Relaxed point defects in Zn3Ge3Ga10P16 (P-43n)

Each is one defect in a periodic cell, named by the atoms that it adds and removes. Nearby atoms may have rearranged, and its site needn't be the most stable one. Unless it was free, the lattice is the bulk crystal's, which may come from another functional.

Zn in place of one Ge atom (Ga20Ge5P32Zn7, charge -2), relaxed in r2SCAN:
64
Lattice="10.8789 0 0 0 10.8789 0 0 0 10.8789" pbc="T T T"
Ga 8.153 0.001 0.001
Zn 5.423 2.733 0.048
Ge 8.155 5.441 0.001
Ga 0.03 8.132 0.036
P 9.512 4.084 1.339
P 1.38 6.786 1.339
P 6.803 6.784 1.35
P 9.519 9.519 1.345
P 6.797 1.336 1.376
P 1.367 1.363 1.358
P 4.065 4.093 1.352
P 4.1 9.52 1.369
Ge 5.434 -0.001 2.726
Ga 2.765 2.735 2.697
Ga 8.156 2.73 2.716
Ga 5.416 5.397 2.696
Zn 0.02 5.473 2.693
Ga 2.68 8.134 2.692
Ga 8.17 8.149 2.706
Ga 0.007 10.873 2.716
P 4.089 1.344 4.08
P 9.534 1.371 4.08
P 1.349 4.056 4.078
P 6.805 4.084 4.089
P 4.076 6.796 4.069
P 9.538 6.804 4.089
P 1.356 9.506 4.091
P 6.797 9.521 4.057
Zn 8.158 0.004 5.438
Ge -0.001 2.723 5.439
Ga 5.427 2.728 5.449
Ga 2.708 5.435 5.438
Ga 8.17 5.443 5.437
Ge 0.002 8.162 5.441
Ga 5.431 8.162 5.43
Zn 2.717 10.874 5.437
P 1.35 1.358 6.773
P 6.787 1.353 6.813
P 4.071 4.084 6.814
P 9.518 4.064 6.782
P 1.35 6.816 6.79
P 6.807 6.797 6.783
P 4.093 9.539 6.801
P 9.526 9.504 6.79
Ge 5.431 0.008 8.166
Ga 2.663 2.744 8.179
Ga 8.149 2.73 8.175
Zn 0.013 5.401 8.166
Ga 5.414 5.496 8.184
Ga 2.764 8.143 8.176
Ga 8.158 8.146 8.162
Ga 0.002 10.876 8.156
P 4.087 1.366 9.503
P 9.512 1.354 9.52
P 1.367 4.091 9.531
P 6.795 4.099 9.532
P 4.061 6.793 9.529
P 9.517 6.782 9.528
P 1.366 9.512 9.511
P 6.798 9.538 9.501
Ga 0.026 2.741 10.838
Zn 5.429 8.145 10.836
Ga 2.731 0 10.874
Zn 2.72 5.436 10.874

Ga in place of one Zn atom (Ga21Ge6P32Zn5, charge +1), relaxed in r2SCAN:
64
Lattice="10.8789 0 0 0 10.8789 0 0 0 10.8789" pbc="T T T"
Ga -0.001 2.735 0.002
Ge 2.717 5.441 0.001
Ge 8.156 5.442 0.001
Ga -0.001 8.149 -0.001
P 1.363 1.36 1.349
P 4.075 4.087 1.34
P 9.503 4.091 1.347
P 1.372 6.789 1.348
P 6.817 6.793 1.346
P 6.781 1.346 1.378
P 4.101 9.526 1.359
P 9.523 9.521 1.35
Ga 10.864 0.023 2.707
Ga 2.696 2.737 2.7
Ga 8.154 2.724 2.717
Ga 5.451 5.436 2.703
Zn 10.877 5.44 2.713
Ga 2.749 8.142 2.7
Ga 8.173 8.158 2.71
Ge 5.443 10.862 2.718
P 4.09 1.362 4.064
P 9.53 1.377 4.088
P 1.349 4.07 4.088
P 6.802 4.077 4.078
P 4.084 6.786 4.07
P 9.545 6.815 4.086
P 1.356 9.507 4.071
P 6.801 9.526 4.059
Ga 2.72 0.003 5.439
Zn 8.162 0.003 5.434
Ge 10.871 2.732 5.427
Ga 2.713 5.44 5.439
Ga 8.172 5.44 5.436
Ga 5.454 8.148 5.407
Ga 5.452 2.73 5.46
Ge 10.875 8.164 5.453
P 6.798 1.345 6.807
P 1.348 1.374 6.8
P 4.084 4.09 6.8
P 9.534 4.065 6.792
P 1.348 6.811 6.782
P 6.801 6.801 6.792
P 4.096 9.516 6.804
P 9.523 9.507 6.786
Ge 5.442 0.019 8.163
Ga 2.743 2.741 8.172
Ga 8.162 2.72 8.163
Ga 5.448 5.447 8.168
Zn 10.877 5.445 8.158
Ga 2.697 8.148 8.172
Ga 8.155 8.155 8.157
Ga 10.862 10.855 8.169
P 4.093 1.353 9.507
P 9.524 1.365 9.518
P 1.37 4.095 9.526
P 6.816 4.091 9.527
P 4.067 6.787 9.526
P 9.507 6.786 9.526
P 1.363 9.519 9.523
P 6.785 9.53 9.495
Ga 2.731 0.003 10.875
Ga 8.148 0.005 10.873
Zn 5.446 2.721 10.877
Zn 5.445 8.153 10.87

Ge in place of one Zn atom (Ga20Ge7P32Zn5, charge +2), relaxed in r2SCAN:
64
Lattice="10.8789 0 0 0 10.8789 0 0 0 10.8789" pbc="T T T"
Ga 10.874 2.74 0.008
Ge 2.718 5.442 0
Ge 8.156 5.444 0
Ga 10.877 8.145 -0.001
P 1.365 1.363 1.345
P 4.08 4.083 1.337
P 9.499 4.094 1.349
P 6.818 6.791 1.344
P 6.775 1.349 1.384
P 1.368 6.791 1.353
P 4.099 9.521 1.35
P 9.528 9.519 1.351
Ga 10.857 0.042 2.695
Ga 2.683 2.748 2.689
Ga 8.153 2.726 2.716
Ga 5.457 5.43 2.696
Zn 10.874 5.438 2.709
Ga 2.77 8.132 2.691
Ga 8.179 8.149 2.701
Ge 5.456 10.828 2.707
P 4.093 1.352 4.066
P 9.522 1.372 4.085
P 1.352 4.077 4.084
P 6.8 4.074 4.076
P 4.085 6.775 4.064
P 9.553 6.818 4.082
P 1.359 9.508 4.077
P 6.814 9.519 4.057
Ge 2.721 0.001 5.44
Zn 8.159 0.002 5.434
Ge 10.859 2.744 5.398
Ga 2.713 5.441 5.439
Ga 8.174 5.443 5.434
Ga 5.463 8.135 5.378
Ga 5.46 2.744 5.481
Ge 10.861 8.156 5.483
P 1.345 1.373 6.793
P 6.805 1.351 6.804
P 4.08 4.095 6.803
P 9.539 4.063 6.796
P 1.348 6.805 6.786
P 6.794 6.806 6.794
P 4.098 9.517 6.798
P 9.515 9.515 6.793
Ge 5.452 0.047 8.172
Ga 8.161 2.727 8.166
Ga 2.756 2.752 8.185
Ga 5.45 5.447 8.172
Zn 10.871 5.448 8.163
Ga 2.68 8.135 8.183
Ga 8.152 8.152 8.16
Ga 10.852 10.84 8.187
P 4.089 1.357 9.513
P 9.524 1.375 9.52
P 1.36 4.096 9.527
P 6.816 4.093 9.53
P 4.074 6.789 9.526
P 9.504 6.788 9.527
P 1.364 9.517 9.529
P 6.779 9.528 9.49
Ga 2.73 0.004 10.876
Ga 8.145 0.003 10.873
Zn 5.451 2.723 10.876
Zn 5.451 8.15 10.869

Ge in place of one Ga atom (Ga19Ge7P32Zn6, charge -1), relaxed in r2SCAN:
64
Lattice="10.8789 0 0 0 10.8789 0 0 0 10.8789" pbc="T T T"
Ga 8.129 0.019 0.016
Ge 2.707 5.454 0.011
Ga 10.833 8.143 0.006
Zn 5.437 8.166 0.037
Zn 5.452 2.732 0.057
P 1.455 1.267 1.252
P 9.533 4.063 1.344
P 6.837 6.776 1.335
P 6.775 1.338 1.426
P 4.065 4.107 1.358
P 1.376 6.819 1.364
P 9.501 9.521 1.361
P 4.158 9.528 1.492
Ga 2.742 2.66 2.675
Ga 8.179 2.726 2.729
Zn 0.007 5.43 2.71
Ga 5.459 5.457 2.705
Ga 8.162 8.146 2.726
Ga 0.046 10.859 2.675
Ga 2.748 8.171 2.754
Ge 5.473 10.843 2.827
P 1.363 4.034 4.047
P 4.099 1.355 4.097
P 9.581 1.371 4.055
P 6.81 4.089 4.077
P 4.103 6.808 4.08
P 9.539 6.797 4.085
P 1.353 9.51 4.097
P 6.852 9.511 4.131
Zn 8.213 0.014 5.405
Ge 0.007 2.73 5.432
Ga 5.442 2.739 5.447
Ga 2.73 5.426 5.384
Ge 10.869 8.163 5.438
Zn 2.715 0.008 5.463
Ga 8.159 5.452 5.453
Ga 5.435 8.181 5.47
P 1.329 1.373 6.805
P 6.817 1.354 6.775
P 4.07 4.113 6.783
P 9.529 4.07 6.787
P 1.353 6.79 6.751
P 6.79 6.8 6.827
P 9.485 9.498 6.761
P 4.075 9.54 6.85
Ga 2.71 2.77 8.132
Zn 10.877 5.459 8.149
Ga 10.787 10.878 8.12
Ge 5.441 0.052 8.157
Ga 8.13 2.738 8.159
Ga 5.41 5.448 8.189
Ga 2.665 8.156 8.163
Ga 8.143 8.179 8.183
P 1.179 9.464 9.437
P 9.486 1.373 9.516
P 4.139 1.502 9.462
P 1.365 4.107 9.528
P 6.767 4.075 9.54
P 4.047 6.817 9.549
P 9.509 6.803 9.523
P 6.76 9.552 9.522
Ge 2.872 10.716 10.682
Ge 8.178 5.407 10.843
Ga 0.033 2.687 10.867

Ge in place of one Ga atom (Ga39Ge13P64Zn12, charge +1), relaxed in r2SCAN:
128
Lattice="10.8789 10.8789 0 10.8789 0 -10.8789 0 10.8789 -10.8789" pbc="T T T"
P 12.241 12.24 -20.4
P 14.945 14.959 -20.411
P 17.685 17.664 -20.411
P 20.404 20.405 -20.402
Ga 10.869 10.866 -19.005
Ge 13.596 13.596 -19.04
Ga 16.33 16.325 -19.02
Ga 19.041 19.04 -19.037
P 12.231 9.496 -17.668
P 9.518 12.249 -17.669
P 14.963 12.227 -17.692
P 12.224 14.949 -17.678
P 17.684 14.957 -17.677
P 14.96 17.684 -17.679
P 20.41 17.688 -17.673
P 17.668 20.408 -17.695
Ge 10.875 8.153 -16.314
Zn 8.15 10.873 -16.314
Zn 13.575 10.865 -16.305
Ge 10.869 13.568 -16.308
Ga 16.329 13.615 -16.306
Ga 13.617 16.331 -16.308
Ga 19.05 16.322 -16.314
Ga 16.324 19.05 -16.316
P 12.233 6.812 -14.972
P 9.528 9.508 -14.972
P 12.232 12.249 -14.96
P 9.535 14.948 -14.973
P 20.408 14.941 -14.973
P 14.959 14.961 -14.954
P 12.226 17.689 -14.973
P 17.677 17.677 -14.962
P 14.972 9.533 -14.946
P 6.787 12.231 -14.95
P 17.664 12.223 -14.948
P 14.966 20.412 -14.949
Zn 10.87 5.447 -13.613
Ga 8.158 8.156 -13.603
Ga 13.591 8.161 -13.595
Ge 5.447 10.874 -13.601
Ga 10.875 10.872 -13.6
Ge 16.318 10.879 -13.587
Ga 8.162 13.589 -13.596
Ga 13.6 13.604 -13.591
Ga 19.041 13.6 -13.596
Zn 10.879 16.32 -13.597
Ga 16.324 16.324 -13.588
Ga 13.602 19.04 -13.596
P 6.791 9.526 -12.253
P 4.091 12.231 -12.263
P 14.968 12.232 -12.25
P 12.244 4.093 -12.245
P 9.507 6.789 -12.232
P 14.946 6.781 -12.22
P 12.24 9.521 -12.235
P 17.669 9.525 -12.249
P 9.526 12.241 -12.237
P 20.405 12.236 -12.231
P 6.812 14.972 -12.226
P 12.249 14.973 -12.23
P 17.69 14.967 -12.227
P 9.507 17.67 -12.23
P 14.942 17.664 -12.229
P 12.234 20.404 -12.236
Ga 10.865 2.755 -10.889
Ge 8.154 5.447 -10.884
Ge 13.565 5.446 -10.887
Zn 5.444 8.151 -10.889
Ga 10.871 8.161 -10.883
Zn 16.315 8.162 -10.875
Ga 2.755 10.866 -10.897
Ga 8.159 10.876 -10.889
Ga 13.605 10.881 -10.877
Ga 19.028 10.88 -10.878
Zn 5.452 13.575 -10.892
Ga 10.883 13.606 -10.875
Zn 16.316 13.601 -10.876
Ge 8.165 16.318 -10.876
Ge 13.599 16.315 -10.875
Ga 10.881 19.029 -10.876
P 9.494 4.092 -9.53
P 6.808 6.791 -9.528
P 12.248 6.801 -9.529
P 4.092 9.518 -9.511
P 9.52 9.527 -9.519
P 14.97 9.532 -9.507
P 6.797 12.228 -9.509
P 12.238 12.237 -9.521
P 17.665 12.229 -9.509
P 9.507 14.969 -9.529
P 14.946 14.967 -9.529
P 12.251 17.669 -9.53
Ga 8.146 2.723 -8.158
Ga 5.437 5.437 -8.166
Zn 10.863 5.454 -8.187
Ga 2.723 8.146 -8.157
Ga 8.163 8.163 -8.169
Ga 13.603 8.167 -8.158
Ge 5.452 10.865 -8.185
Ga 10.883 10.882 -8.152
Ge 16.316 10.881 -8.156
Ga 8.167 13.6 -8.156
Ga 13.596 13.597 -8.163
Zn 10.881 16.317 -8.161
P 6.798 4.085 -6.797
P 4.083 6.797 -6.797
P 9.532 6.811 -6.787
P 6.789 9.535 -6.807
P 12.229 9.506 -6.789
P 14.966 12.231 -6.814
P 9.532 12.252 -6.788
P 12.228 14.946 -6.793
Ga 5.438 2.714 -5.444
Ga 2.714 5.436 -5.441
Ga 8.163 5.439 -5.438
Ga 5.439 8.162 -5.441
Ge 10.88 8.164 -5.439
Zn 8.165 10.884 -5.439
Zn 13.599 10.882 -5.443
Ge 10.884 13.598 -5.441
P 4.084 4.082 -4.083
P 6.797 6.798 -4.08
P 9.527 9.507 -4.089
P 12.23 12.25 -4.092
Ga 2.723 2.723 -2.734
Ga 5.438 5.437 -2.715
Ga 8.156 8.155 -2.721
Ga 10.881 10.882 -2.73

Ga in place of one Ge atom (Ga41Ge11P64Zn12, charge -1), relaxed in r2SCAN:
128
Lattice="10.8789 10.8789 0 10.8789 0 -10.8789 0 10.8789 -10.8789" pbc="T T T"
P 12.237 12.243 -20.398
P 14.944 14.967 -20.404
P 17.679 17.67 -20.408
P 20.394 20.403 -20.396
Ga 13.622 13.607 -19.052
Ga 16.302 16.292 -19.055
Ga 10.882 10.885 -19.035
Ga 19.034 19.035 -19.043
P 12.223 9.507 -17.666
P 14.963 12.224 -17.685
P 9.528 12.254 -17.666
P 12.227 14.946 -17.678
P 17.679 14.965 -17.674
P 14.958 17.678 -17.684
P 20.405 17.695 -17.664
P 17.669 20.41 -17.69
Ge 10.884 8.154 -16.309
Zn 8.156 10.883 -16.314
Zn 13.597 10.88 -16.318
Ge 10.885 13.603 -16.321
Ga 16.319 13.592 -16.325
Ga 13.591 16.319 -16.326
Ga 19.044 16.312 -16.317
Ga 16.314 19.039 -16.325
P 12.231 6.814 -14.958
P 9.526 9.507 -14.968
P 14.966 9.539 -14.954
P 12.224 12.248 -14.969
P 9.524 14.941 -14.972
P 20.404 14.944 -14.973
P 14.959 14.961 -14.961
P 12.23 17.692 -14.969
P 17.68 17.68 -14.962
P 6.785 12.229 -14.941
P 17.666 12.23 -14.946
P 14.973 20.412 -14.947
Zn 10.888 5.414 -13.592
Ga 8.164 8.149 -13.592
Ga 13.626 8.153 -13.585
Ge 5.434 10.884 -13.585
Ga 10.884 10.872 -13.597
Ge 16.319 10.877 -13.597
Ga 8.154 13.602 -13.59
Ga 13.6 13.599 -13.605
Ga 19.042 13.594 -13.597
Zn 10.872 16.32 -13.605
Ga 16.322 16.318 -13.595
Ga 13.597 19.044 -13.599
P 6.793 9.53 -12.253
P 17.672 9.532 -12.252
P 4.085 12.24 -12.252
P 14.967 12.23 -12.251
P 12.247 4.085 -12.23
P 9.52 6.787 -12.226
P 14.947 6.793 -12.231
P 12.238 9.51 -12.238
P 9.517 12.236 -12.24
P 20.394 12.232 -12.237
P 6.802 14.972 -12.229
P 12.248 14.97 -12.232
P 17.694 14.971 -12.227
P 9.505 17.667 -12.227
P 14.945 17.668 -12.229
P 12.237 20.399 -12.237
Ga 10.891 2.733 -10.903
Ge 8.173 5.439 -10.877
Ga 13.598 5.439 -10.879
Zn 5.441 8.163 -10.877
Zn 16.307 8.153 -10.902
Ga 2.725 10.889 -10.88
Ga 8.151 10.88 -10.873
Ga 13.605 10.868 -10.882
Ga 19.031 10.879 -10.886
Zn 5.427 13.611 -10.855
Ga 10.875 13.602 -10.878
Zn 16.322 13.598 -10.879
Ge 8.148 16.319 -10.877
Ge 13.597 16.317 -10.877
Ga 10.875 19.036 -10.876
Ga 10.895 8.141 -10.847
P 9.516 4.088 -9.531
P 6.813 6.789 -9.531
P 12.253 6.792 -9.523
P 4.088 9.532 -9.507
P 9.516 9.527 -9.524
P 14.969 9.523 -9.505
P 6.787 12.227 -9.509
P 12.239 12.237 -9.523
P 17.669 12.226 -9.504
P 9.503 14.97 -9.531
P 14.946 14.967 -9.528
P 12.251 17.671 -9.528
Ga 8.163 2.727 -8.162
Ga 5.443 5.438 -8.162
Zn 10.887 5.464 -8.169
Ga 13.575 8.148 -8.166
Ga 2.723 8.161 -8.153
Ga 8.167 8.163 -8.163
Ge 5.439 10.881 -8.153
Ga 10.879 10.875 -8.152
Ge 16.313 10.874 -8.16
Ga 8.151 13.602 -8.157
Ga 13.595 13.594 -8.159
Zn 10.872 16.32 -8.158
P 6.802 4.079 -6.796
P 4.079 6.795 -6.797
P 9.527 6.812 -6.786
P 6.791 9.527 -6.815
P 12.231 9.513 -6.782
P 14.971 12.229 -6.81
P 9.529 12.254 -6.793
P 12.227 14.948 -6.791
Ga 5.435 2.72 -5.433
Ga 2.712 5.438 -5.427
Ga 8.166 5.447 -5.438
Ga 5.44 8.168 -5.438
Ge 10.879 8.162 -5.44
Zn 8.158 10.881 -5.44
Zn 13.598 10.878 -5.439
Ge 10.88 13.594 -5.436
P 4.08 4.081 -4.073
P 6.8 6.797 -4.086
P 9.527 9.507 -4.09
P 12.232 12.244 -4.097
Ga 2.693 2.735 -2.712
Ga 5.424 5.468 -2.702
Ga 8.154 8.155 -2.724
Ga 10.879 10.882 -2.729
